Relaxed structures from a DFT study of interstitial H near the interface of SiO2 on Si(001) under 1.5% biaxial compression

They can include metastable forms and reference structures, such as a clean host or a free molecule. Learned potentials proposed many of the starting structures, and made any amorphous part.

A periodic cell (H7O69Si133, charge -1), relaxed in r2SCAN:
209
Lattice="10.7253 0 0 0 10.7253 0 0.5164 0.1638 30.357" pbc="T T T"
O 2.771 8.058 0.133
O 8.184 2.659 0.225
Si 4.354 4.022 0.622
Si 1.624 6.975 0.607
Si 3.884 9.174 0.618
Si 1.271 1.293 0.723
Si 7.139 1.514 0.787
Si 9.297 3.721 0.816
Si 7.327 7.251 0.774
Si 8.995 8.949 0.774
Si 2.773 5.299 1.848
Si 2.798 0.042 1.973
Si 8.206 5.433 1.984
Si 0.094 8.075 1.991
Si 5.488 8.081 1.965
Si 5.594 2.718 2.082
Si 8.175 10.668 2.137
Si 10.754 2.574 2.199
Si 4.152 6.642 3.28
Si 4.163 1.358 3.37
Si 1.466 4.016 3.356
Si 6.889 4.098 3.428
Si 9.572 6.682 3.417
Si 1.44 9.427 3.367
Si 6.728 9.41 3.457
Si 9.481 1.238 3.564
Si 2.808 2.687 4.749
Si 2.809 8.02 4.661
Si 8.156 8.038 4.743
Si 5.448 0.042 4.827
Si 8.161 2.691 4.806
Si 0.17 5.348 4.79
Si 5.475 5.382 4.767
Si 0.141 10.666 4.868
Si 4.147 4.026 6.141
Si 1.507 6.722 6.129
Si 4.096 9.363 6.113
Si 1.475 1.342 6.164
Si 6.82 1.372 6.186
Si 9.539 3.999 6.154
Si 6.826 6.715 6.153
Si 9.48 9.337 6.189
Si 5.477 2.704 7.539
Si 8.173 5.33 7.501
Si 2.823 5.373 7.522
Si 10.848 8.009 7.529
Si 5.448 8.057 7.507
Si 2.79 10.703 7.528
Si 8.159 10.717 7.549
Si 0.129 2.663 7.552
Si 9.502 1.327 8.937
Si 4.123 1.355 8.881
Si 1.493 4.008 8.896
Si 6.832 4.032 8.917
Si 9.558 6.606 8.868
Si 4.162 6.703 8.925
Si 1.44 9.371 8.91
Si 6.732 9.436 8.879
H 9.285 9.174 8.984
Si 8.359 8.225 10.021
Si 2.846 2.707 10.282
Si 8.165 2.688 10.303
Si 10.87 5.302 10.273
Si 5.563 5.421 10.306
Si 2.802 8.055 10.284
Si 10.862 10.723 10.308
Si 5.428 10.772 10.272
Si 1.506 1.351 11.643
Si 1.477 6.659 11.639
Si 6.978 6.822 11.567
Si 6.771 1.369 11.671
Si 9.529 4.016 11.686
Si 4.212 4.054 11.652
Si 4.125 9.432 11.661
Si 9.504 9.381 11.667
Si 5.538 8.083 12.923
Si 10.897 2.668 13.02
Si 2.878 5.373 13.035
Si 8.184 5.401 13.02
Si 10.792 7.954 12.976
Si 8.084 10.679 12.976
Si 5.485 2.738 13.122
Si 2.811 10.766 13.082
Si 9.447 1.298 14.247
Si 4.245 6.803 14.347
Si 1.413 9.292 14.268
Si 1.553 3.997 14.394
Si 6.774 9.373 14.424
Si 4.143 1.385 14.527
Si 6.881 4.114 14.475
Si 9.51 6.68 14.477
Si 10.73 10.581 15.557
Si 8.238 2.651 15.713
Si 2.791 8.07 15.67
Si 10.938 5.325 15.756
Si 5.707 5.682 15.811
Si 8.148 8.066 15.819
Si 3.018 2.917 15.929
Si 5.489 10.736 15.855
O 1.083 0.861 16.282
Si 9.956 3.61 16.963
Si 4.184 4.557 17.035
Si 1.781 6.487 17.047
Si 7.143 1.138 17.117
Si 3.917 9.504 17.094
Si 9.283 9.606 17.098
Si 0.817 1.981 17.42
O 2.334 2.57 17.449
Si 6.815 7.027 17.459
O 2.992 5.537 17.602
O 8.225 10.743 17.64
H 3.002 10.43 17.817
O 4.947 3.969 18.35
H 9.579 3.979 18.337
O 1.117 7.138 18.386
O 6.63 1.929 18.455
O 9.85 8.876 18.46
Si 5.273 8.406 18.599
O 11.003 1.199 18.736
Si 6.215 3.344 19.108
O 7.479 4.363 19.154
O 9.465 6.31 19.16
Si 10.501 7.562 19.154
Si 7.884 5.934 19.336
O 5.885 9.675 19.481
O 4.655 7.388 19.751
Si 10.711 1.228 20.316
O 5.741 3.092 20.62
O 9.13 1.163 20.715
O 10.929 7.971 20.662
O 0.592 2.6 20.878
O 7.62 6.261 20.928
O 0.683 10.623 20.935
O 4.509 0.79 20.977
Si 5.516 10.254 20.951
O 3.163 2.99 21.271
Si 4.455 7.53 21.355
Si 4.609 2.33 21.469
Si 10.772 9.283 21.585
O 6.87 10.762 21.65
O 1.437 4.913 21.74
O 2.937 7.145 21.738
Si 1.677 3.3 21.83
O 4.799 9.057 21.779
O 9.178 9.512 21.807
Si 8.441 0.226 21.854
O 5.412 6.542 22.197
Si 6.925 6.017 22.374
Si 2.239 5.995 22.627
O 6.929 4.46 22.844
O 5.112 2.479 23.008
O 0.777 9.074 22.999
O 8.661 0.872 23.315
O 1.425 2.7 23.308
O 3.382 5.152 23.405
O 7.617 6.868 23.571
Si 6.133 3.44 23.826
O 1.308 6.639 23.771
H 1.888 3.071 24.067
Si 0.652 8.041 24.225
O 9.845 7.754 24.563
O 7.133 2.505 24.675
Si 7.986 1.137 24.751
O 5.303 4.317 24.907
Si 3.855 5.019 24.934
Si 8.438 7.106 24.944
O 7.04 10.606 25.181
O 1.37 8.67 25.502
O 2.728 4.059 25.603
O 3.94 6.459 25.643
O 8.626 5.694 25.73
O 9.188 1.335 25.809
O 7.74 8.161 25.954
O 5.253 8.742 26.046
Si 6.732 9.395 26.218
H 2.835 10.551 26.325
O 0.729 2.606 26.467
Si 4.395 7.55 26.75
Si 2.082 9.374 26.766
Si 9.961 2.169 26.947
Si 2.01 3.47 26.925
O 9.151 3.538 27.248
Si 8.825 5.125 27.236
O 3.091 8.254 27.39
O 3.057 2.503 27.676
O 5.175 4.095 27.715
O 6.866 9.992 27.722
O 0.971 9.82 27.844
O 1.634 4.706 27.886
O 10.043 5.949 27.94
O 5.252 6.763 27.877
O 5.349 1.399 28.014
O 7.47 5.349 28.071
O 10.102 1.192 28.229
Si 4.513 2.741 28.33
Si 5.903 5.381 28.413
Si 6.087 0.185 28.806
Si 0.566 5.443 28.852
Si 10.799 10.62 28.919
O 1.336 6.636 29.611
O 9.716 9.596 29.55
O 5.01 9.999 29.597
H 7.566 7.186 29.695
O 7.118 0.864 29.832
O 4.4 3.005 29.92
O 10.715 4.365 29.897
O 5.688 5.264 30.019
H 2.295 2.447 30.127
O 0.96 0.36 30.178

A periodic cell (H7O69Si133, charge -1), relaxed in r2SCAN:
209
Lattice="10.7253 0 0 0 10.7253 0 0.5164 0.1638 30.357" pbc="T T T"
O 2.773 8.069 0.125
O 8.188 2.669 0.221
Si 4.366 4.033 0.622
Si 1.629 6.984 0.601
Si 3.888 9.183 0.612
Si 1.278 1.302 0.718
Si 7.146 1.523 0.786
Si 9.3 3.734 0.811
Si 7.337 7.26 0.777
Si 9.005 8.961 0.78
Si 2.781 5.31 1.842
Si 2.806 0.051 1.969
Si 8.211 5.44 1.988
Si 0.104 8.081 1.991
Si 5.492 8.092 1.958
Si 5.606 2.729 2.084
Si 8.187 10.685 2.141
Si 10.759 2.588 2.188
Si 1.474 4.025 3.347
Si 4.164 6.651 3.277
Si 4.171 1.369 3.366
Si 6.897 4.105 3.441
Si 9.578 6.692 3.417
Si 1.451 9.434 3.363
Si 6.735 9.42 3.449
Si 9.487 1.268 3.565
Si 2.82 2.703 4.743
Si 2.824 8.03 4.661
Si 8.149 8.039 4.74
Si 5.455 0.046 4.82
Si 8.181 2.717 4.835
Si 0.166 5.343 4.783
Si 5.49 5.401 4.772
Si 0.157 10.691 4.851
Si 4.162 4.038 6.139
Si 1.514 6.713 6.102
Si 4.112 9.372 6.118
Si 9.489 9.356 6.15
Si 1.492 1.355 6.152
Si 6.819 1.38 6.185
Si 9.529 4.051 6.196
Si 6.858 6.703 6.171
Si 0.134 2.669 7.53
Si 5.508 2.735 7.55
Si 2.821 5.374 7.521
Si 0.165 8.047 7.457
Si 5.472 8.053 7.497
Si 2.809 10.726 7.521
Si 8.165 10.727 7.53
Si 8.283 5.473 7.589
Si 9.506 1.342 8.921
Si 4.152 1.366 8.874
Si 1.494 3.989 8.887
Si 6.889 4.079 8.889
Si 4.162 6.714 8.914
Si 1.454 9.382 8.881
Si 6.774 9.41 8.89
Si 9.713 6.869 9.082
H 10.652 7.821 10.108
Si 8.087 8.054 10.244
Si 2.831 2.674 10.275
Si 8.155 2.689 10.294
Si 10.891 5.266 10.286
Si 5.512 5.36 10.276
Si 2.788 8.047 10.271
Si 10.84 10.703 10.273
Si 5.454 10.769 10.261
Si 1.476 1.327 11.633
Si 1.476 6.647 11.63
Si 9.462 9.339 11.595
Si 4.121 9.427 11.635
Si 6.772 1.37 11.671
Si 4.178 4.018 11.66
Si 9.533 3.992 11.679
Si 6.829 6.707 11.663
Si 10.775 7.945 12.936
Si 10.888 2.65 13.026
Si 2.872 5.367 13.038
Si 8.197 5.366 13.042
Si 5.485 8.094 12.968
Si 8.091 10.673 12.951
Si 5.474 2.723 13.12
Si 2.797 10.75 13.066
Si 9.436 1.283 14.248
Si 1.39 9.278 14.25
Si 1.546 3.985 14.39
Si 4.219 6.78 14.376
Si 6.778 9.379 14.418
Si 4.127 1.372 14.52
Si 6.863 4.096 14.484
Si 9.511 6.688 14.473
Si 10.723 10.57 15.553
Si 8.228 2.637 15.711
Si 10.929 5.316 15.747
Si 2.761 8.063 15.67
Si 5.701 5.673 15.823
Si 8.137 8.061 15.816
Si 5.478 10.728 15.849
Si 3.007 2.908 15.924
O 1.077 0.849 16.279
Si 9.946 3.601 16.956
Si 4.173 4.544 17.039
Si 1.766 6.475 17.048
Si 7.131 1.128 17.117
Si 3.903 9.495 17.085
Si 9.276 9.598 17.096
Si 0.809 1.972 17.414
O 2.326 2.56 17.445
Si 6.808 7.024 17.46
O 2.981 5.527 17.601
O 8.216 10.734 17.637
H 2.997 10.427 17.81
H 9.569 3.972 18.33
O 4.93 3.954 18.356
O 1.106 7.123 18.389
O 6.621 1.922 18.454
O 9.839 8.865 18.457
Si 5.259 8.401 18.594
O 10.994 1.195 18.733
Si 6.204 3.335 19.109
O 7.465 4.359 19.147
O 9.456 6.3 19.159
Si 10.491 7.552 19.155
Si 7.875 5.928 19.334
O 5.866 9.674 19.474
O 4.644 7.382 19.747
Si 10.707 1.222 20.313
O 5.74 3.084 20.623
O 9.127 1.157 20.712
O 10.918 7.963 20.662
O 0.593 2.591 20.878
O 7.612 6.257 20.925
Si 5.508 10.248 20.948
O 0.679 10.615 20.928
O 4.504 0.786 20.985
O 3.163 2.988 21.276
Si 4.447 7.523 21.352
Si 4.607 2.326 21.475
Si 10.769 9.278 21.583
O 6.867 10.751 21.641
O 1.43 4.905 21.744
O 2.928 7.138 21.736
Si 1.674 3.293 21.833
O 4.793 9.05 21.776
O 9.177 9.51 21.811
Si 8.436 0.223 21.852
O 5.405 6.536 22.193
Si 6.919 6.015 22.373
Si 2.233 5.989 22.628
O 6.928 4.459 22.842
O 5.112 2.477 23.012
O 0.78 9.07 22.994
O 8.653 0.877 23.309
O 1.422 2.691 23.311
O 3.379 5.152 23.406
O 7.611 6.87 23.567
Si 6.133 3.441 23.828
O 1.301 6.635 23.771
H 1.886 3.062 24.069
Si 0.649 8.04 24.222
O 9.84 7.759 24.555
O 7.135 2.51 24.679
Si 7.988 1.142 24.751
O 5.304 4.323 24.906
Si 3.856 5.023 24.935
Si 8.435 7.109 24.938
O 7.045 10.61 25.182
O 1.367 8.667 25.499
O 2.732 4.062 25.606
O 3.943 6.465 25.64
O 8.626 5.696 25.721
O 9.196 1.342 25.802
O 7.739 8.162 25.952
O 5.254 8.75 26.047
Si 6.735 9.4 26.219
H 2.831 10.553 26.313
O 0.735 2.61 26.472
Si 4.397 7.556 26.748
Si 2.08 9.376 26.76
Si 9.964 2.175 26.945
Si 2.016 3.475 26.929
O 9.154 3.544 27.243
Si 8.829 5.131 27.229
O 3.091 8.259 27.387
O 3.065 2.509 27.681
O 5.183 4.104 27.714
O 6.874 9.996 27.722
O 0.968 9.825 27.836
O 1.642 4.712 27.889
O 10.052 5.957 27.924
O 5.256 6.77 27.875
O 5.361 1.409 28.011
O 7.477 5.36 28.067
O 10.1 1.196 28.226
Si 4.523 2.749 28.33
Si 5.91 5.39 28.411
Si 6.095 0.193 28.804
Si 0.57 5.455 28.845
Si 10.803 10.627 28.916
O 1.338 6.648 29.605
O 9.724 9.606 29.556
O 5.012 10.009 29.59
H 7.583 7.196 29.697
O 7.124 0.869 29.834
O 4.416 3.012 29.922
O 10.71 4.381 29.889
O 5.699 5.274 30.018
H 2.307 2.462 30.131
O 0.976 0.371 30.164

A periodic cell (H7O69Si133, charge -1), relaxed in r2SCAN:
209
Lattice="10.7253 0 0 0 10.7253 0 0.5164 0.1638 30.357" pbc="T T T"
O 2.769 8.068 0.126
O 8.185 2.668 0.219
Si 4.353 4.031 0.624
Si 1.622 6.985 0.602
Si 3.885 9.181 0.614
Si 1.27 1.304 0.726
Si 7.142 1.521 0.782
Si 9.297 3.731 0.813
Si 7.323 7.262 0.779
Si 8.993 8.96 0.779
Si 2.769 5.31 1.846
Si 2.804 0.052 1.967
Si 8.207 5.442 1.982
Si 0.095 8.083 1.991
Si 5.482 8.09 1.97
Si 5.597 2.72 2.075
Si 8.177 10.683 2.141
Si 10.75 2.587 2.201
Si 4.149 6.645 3.283
Si 4.165 1.368 3.37
Si 1.464 4.028 3.359
Si 6.892 4.099 3.418
Si 9.565 6.698 3.417
Si 1.447 9.436 3.357
Si 6.729 9.419 3.455
Si 9.487 1.248 3.571
Si 2.81 2.7 4.748
Si 2.804 8.028 4.664
Si 8.149 8.048 4.748
Si 5.445 0.044 4.828
Si 8.168 2.709 4.81
Si 0.159 5.359 4.793
Si 5.488 5.387 4.755
Si 0.151 10.664 4.862
Si 4.151 4.041 6.135
Si 1.501 6.726 6.135
Si 4.079 9.378 6.121
Si 1.476 1.354 6.156
Si 6.801 1.404 6.177
Si 9.533 4.02 6.176
Si 6.819 6.727 6.152
Si 9.476 9.351 6.189
Si 8.184 0.07 7.5
Si 0.143 2.679 7.547
Si 5.465 2.716 7.546
Si 2.822 5.376 7.522
Si 8.167 5.37 7.513
Si 0.129 8.028 7.521
Si 5.422 8.044 7.483
Si 2.793 10.732 7.529
H 8.007 8.201 7.75
Si 6.987 9.23 8.727
Si 4.168 1.322 8.898
Si 9.508 1.359 8.932
Si 1.505 4.008 8.902
Si 6.847 4.03 8.911
Si 4.144 6.718 8.924
Si 9.514 6.694 8.886
Si 1.456 9.377 8.901
Si 10.873 5.335 10.246
Si 5.558 10.685 10.176
Si 2.847 2.67 10.274
Si 8.162 2.688 10.319
Si 5.519 5.378 10.286
Si 8.19 8.001 10.285
Si 2.804 8.067 10.3
Si 10.846 10.71 10.288
Si 1.496 1.332 11.639
Si 6.752 1.345 11.645
Si 1.482 6.659 11.64
Si 9.483 9.357 11.645
Si 4.169 9.464 11.614
Si 4.189 4.021 11.66
Si 9.547 4.026 11.667
Si 6.861 6.702 11.686
Si 10.897 2.665 13.009
Si 2.873 5.366 13.035
Si 10.802 7.958 12.97
Si 5.497 8.105 12.957
Si 8.084 10.685 12.959
Si 5.491 2.718 13.114
Si 8.208 5.356 13.062
Si 2.828 10.753 13.061
Si 9.45 1.292 14.239
Si 1.425 9.293 14.262
Si 1.552 3.988 14.391
Si 4.23 6.788 14.365
Si 6.788 9.375 14.425
Si 4.143 1.378 14.522
Si 6.87 4.087 14.492
Si 9.519 6.688 14.482
Si 10.736 10.579 15.55
Si 8.241 2.634 15.717
Si 2.781 8.065 15.679
Si 10.941 5.321 15.755
Si 5.71 5.676 15.817
Si 8.15 8.062 15.825
Si 3.019 2.911 15.925
Si 5.493 10.733 15.854
O 1.083 0.862 16.28
Si 9.955 3.607 16.961
Si 4.186 4.547 17.036
Si 7.146 1.128 17.124
Si 1.781 6.478 17.055
Si 3.921 9.5 17.092
Si 9.291 9.602 17.098
Si 0.819 1.98 17.42
O 2.336 2.568 17.446
Si 6.816 7.025 17.464
O 2.995 5.529 17.604
O 8.23 10.734 17.645
H 3.009 10.431 17.811
O 4.948 3.955 18.349
H 9.574 3.978 18.334
O 1.12 7.121 18.398
O 6.637 1.923 18.46
O 9.862 8.87 18.457
Si 5.273 8.405 18.601
O 11.005 1.198 18.736
Si 6.216 3.337 19.111
O 7.477 4.36 19.155
O 9.464 6.307 19.163
Si 10.503 7.556 19.16
Si 7.883 5.931 19.34
O 5.883 9.676 19.482
O 4.653 7.387 19.751
Si 10.713 1.226 20.317
O 5.742 3.088 20.623
O 9.131 1.161 20.712
O 10.927 7.968 20.667
O 0.595 2.598 20.879
O 7.619 6.259 20.93
O 0.684 10.621 20.935
O 4.508 0.789 20.982
Si 5.515 10.253 20.953
O 3.164 2.991 21.273
Si 4.453 7.528 21.355
Si 4.609 2.33 21.474
Si 10.773 9.283 21.589
O 6.871 10.76 21.649
O 1.434 4.912 21.745
O 2.934 7.143 21.737
Si 1.677 3.3 21.833
O 4.799 9.055 21.779
O 9.18 9.514 21.811
Si 8.442 0.228 21.854
O 5.41 6.539 22.195
Si 6.923 6.016 22.376
Si 2.239 5.994 22.63
O 6.929 4.459 22.844
O 5.112 2.479 23.012
O 0.779 9.074 23.002
O 8.662 0.88 23.312
O 1.425 2.697 23.31
O 3.383 5.152 23.405
O 7.612 6.869 23.572
Si 6.133 3.441 23.829
O 1.312 6.641 23.776
H 1.886 3.068 24.07
Si 0.65 8.041 24.229
O 9.843 7.748 24.555
O 7.135 2.508 24.677
Si 7.989 1.141 24.751
O 5.304 4.322 24.908
Si 3.856 5.022 24.935
Si 8.436 7.106 24.943
O 7.044 10.608 25.175
O 1.359 8.671 25.51
O 2.73 4.061 25.604
O 3.94 6.464 25.64
O 8.62 5.694 25.73
O 9.191 1.338 25.808
O 7.744 8.165 25.953
O 5.256 8.745 26.041
Si 6.735 9.399 26.215
H 2.829 10.554 26.315
O 0.73 2.611 26.467
Si 4.397 7.555 26.747
Si 2.08 9.378 26.767
Si 9.962 2.173 26.947
Si 2.011 3.475 26.926
O 9.15 3.541 27.247
Si 8.824 5.127 27.236
O 3.094 8.261 27.387
O 3.058 2.507 27.677
O 5.176 4.101 27.716
O 6.869 9.999 27.716
O 1.637 4.712 27.885
O 10.045 5.953 27.934
O 5.255 6.768 27.873
O 0.977 9.827 27.852
O 5.351 1.406 28.017
O 7.471 5.352 28.075
O 10.103 1.196 28.228
Si 4.514 2.747 28.332
Si 5.903 5.387 28.414
Si 6.092 0.19 28.804
Si 0.567 5.45 28.849
Si 10.8 10.627 28.924
O 1.335 6.647 29.605
O 9.716 9.603 29.554
O 5.016 10.001 29.592
H 7.562 7.2 29.699
O 7.127 0.865 29.828
O 4.398 3.014 29.921
O 10.716 4.373 29.894
O 5.684 5.273 30.02
H 2.291 2.458 30.128
O 0.956 0.371 30.184

A periodic cell (H7O69Si133, charge -1), relaxed in r2SCAN:
209
Lattice="10.7253 0 0 0 10.7253 0 0.5164 0.1638 30.357" pbc="T T T"
O 2.775 8.059 0.124
O 8.194 2.65 0.215
Si 4.367 4.025 0.626
Si 1.63 6.977 0.603
Si 3.892 9.173 0.608
Si 1.281 1.296 0.729
Si 7.147 1.513 0.787
Si 9.302 3.718 0.805
Si 7.338 7.251 0.781
Si 9.004 8.953 0.778
Si 2.782 5.302 1.847
Si 2.821 0.046 1.966
Si 8.211 5.42 1.981
Si 0.107 8.078 1.99
Si 5.491 8.083 1.962
Si 5.608 2.72 2.087
Si 8.184 10.673 2.141
Si 10.758 2.583 2.196
Si 4.159 6.644 3.284
Si 4.186 1.352 3.377
Si 1.476 4.018 3.355
Si 6.909 4.084 3.445
Si 9.583 6.671 3.399
Si 1.468 9.428 3.355
Si 6.724 9.419 3.45
Si 9.482 1.258 3.565
Si 2.823 2.688 4.743
Si 2.817 8.019 4.674
Si 8.157 8.027 4.703
Si 5.486 0.061 4.849
Si 0.178 5.351 4.787
Si 5.486 5.379 4.763
Si 0.169 10.682 4.831
Si 8.147 2.664 4.85
Si 4.17 4.015 6.14
Si 1.51 6.713 6.141
Si 6.835 6.722 6.142
Si 9.516 9.32 6.098
Si 4.116 9.374 6.109
Si 1.485 1.349 6.158
Si 9.538 4.012 6.152
Si 6.899 1.284 6.274
Si 0.142 2.688 7.539
Si 5.509 2.68 7.519
Si 2.84 5.366 7.511
Si 8.182 5.357 7.506
Si 10.844 8.038 7.515
Si 5.466 8.063 7.506
Si 2.805 10.713 7.519
Si 8.352 10.547 7.701
H 9.364 9.522 8.632
Si 4.132 1.367 8.872
Si 1.493 4.028 8.892
Si 6.83 4.039 8.9
Si 4.157 6.715 8.911
Si 9.52 6.692 8.883
Si 1.442 9.389 8.891
Si 6.755 9.393 8.928
Si 9.525 1.395 8.955
Si 8.159 8.041 10.215
Si 2.822 2.691 10.277
Si 8.159 2.721 10.306
Si 10.859 5.344 10.252
Si 5.514 5.383 10.284
Si 2.798 8.069 10.271
Si 10.85 10.727 10.283
Si 5.437 10.779 10.266
Si 1.493 1.334 11.649
Si 1.476 6.674 11.632
Si 9.469 9.364 11.604
Si 6.772 1.381 11.666
Si 4.179 4.032 11.655
Si 9.537 4.037 11.676
Si 6.873 6.717 11.657
Si 4.12 9.445 11.651
Si 10.895 2.674 13.012
Si 2.863 5.375 13.031
Si 10.78 7.972 12.952
Si 5.503 8.1 12.952
Si 8.087 10.68 12.953
Si 5.476 2.735 13.122
Si 8.198 5.374 13.06
Si 2.809 10.768 13.087
Si 9.444 1.299 14.236
Si 1.4 9.298 14.262
Si 1.544 4 14.393
Si 4.224 6.795 14.36
Si 6.78 9.384 14.421
Si 4.138 1.385 14.533
Si 6.864 4.101 14.491
Si 9.513 6.7 14.478
Si 10.724 10.589 15.555
Si 8.231 2.639 15.712
Si 2.77 8.071 15.671
Si 10.932 5.331 15.755
Si 5.7 5.684 15.818
Si 8.144 8.074 15.822
Si 3.011 2.922 15.928
Si 5.487 10.737 15.856
O 1.077 0.869 16.28
Si 9.945 3.613 16.957
Si 4.177 4.557 17.041
Si 7.137 1.135 17.124
Si 1.772 6.486 17.053
Si 3.911 9.502 17.088
Si 9.281 9.612 17.101
Si 0.81 1.988 17.419
O 2.326 2.579 17.448
Si 6.812 7.032 17.459
O 2.986 5.54 17.606
O 8.222 10.745 17.648
H 3 10.434 17.809
H 9.56 3.981 18.328
O 4.938 3.966 18.355
O 1.114 7.137 18.393
O 6.625 1.932 18.457
O 9.851 8.879 18.459
Si 5.265 8.409 18.598
O 10.998 1.205 18.735
Si 6.208 3.345 19.113
O 7.469 4.368 19.152
O 9.46 6.313 19.156
Si 10.496 7.564 19.157
Si 7.879 5.937 19.338
O 5.873 9.681 19.477
O 4.65 7.388 19.748
Si 10.71 1.23 20.317
O 5.738 3.093 20.624
O 9.128 1.164 20.712
O 10.922 7.971 20.665
O 0.592 2.601 20.88
O 7.62 6.264 20.929
O 0.682 10.623 20.931
O 4.506 0.791 20.985
Si 5.512 10.255 20.952
O 3.162 2.991 21.278
Si 4.453 7.527 21.354
Si 4.607 2.332 21.477
Si 10.772 9.285 21.588
O 6.87 10.76 21.644
O 1.433 4.913 21.747
O 2.934 7.142 21.736
Si 1.674 3.3 21.836
O 4.798 9.055 21.777
O 9.179 9.516 21.811
Si 8.439 0.229 21.853
O 5.411 6.538 22.191
Si 6.924 6.017 22.375
Si 2.241 5.994 22.631
O 6.932 4.46 22.842
O 5.115 2.48 23.013
O 0.782 9.075 22.998
O 8.659 0.881 23.31
O 1.42 2.698 23.313
O 3.386 5.152 23.405
O 7.611 6.871 23.572
Si 6.137 3.442 23.829
O 1.314 6.643 23.776
H 1.885 3.065 24.072
Si 0.653 8.044 24.226
O 9.845 7.752 24.55
O 7.138 2.509 24.679
Si 7.991 1.141 24.752
O 5.31 4.324 24.907
Si 3.859 5.021 24.936
Si 8.439 7.107 24.941
O 7.046 10.607 25.175
O 1.362 8.675 25.506
O 2.736 4.056 25.602
O 3.944 6.462 25.641
O 8.627 5.694 25.725
O 9.197 1.337 25.805
O 7.748 8.164 25.952
O 5.26 8.743 26.046
Si 6.739 9.398 26.216
H 2.837 10.552 26.316
O 0.737 2.607 26.468
Si 4.4 7.552 26.749
Si 2.085 9.378 26.765
Si 9.967 2.171 26.946
Si 2.017 3.471 26.927
O 9.156 3.54 27.242
Si 8.83 5.127 27.232
O 3.095 8.257 27.386
O 3.064 2.506 27.681
O 5.182 4.098 27.716
O 6.878 9.999 27.717
O 0.981 9.827 27.848
O 1.642 4.712 27.881
O 10.051 5.953 27.929
O 5.257 6.764 27.876
O 5.356 1.401 28.013
O 7.476 5.352 28.068
O 10.105 1.193 28.226
Si 4.521 2.743 28.333
Si 5.909 5.383 28.414
Si 6.094 0.186 28.803
Si 0.571 5.446 28.846
Si 10.805 10.625 28.922
O 1.339 6.637 29.608
O 9.725 9.6 29.554
O 5.016 9.99 29.582
H 7.581 7.19 29.7
O 7.119 0.86 29.836
O 4.414 3.007 29.924
O 10.715 4.364 29.883
O 5.697 5.267 30.02
H 2.308 2.452 30.136
O 0.966 0.37 30.178
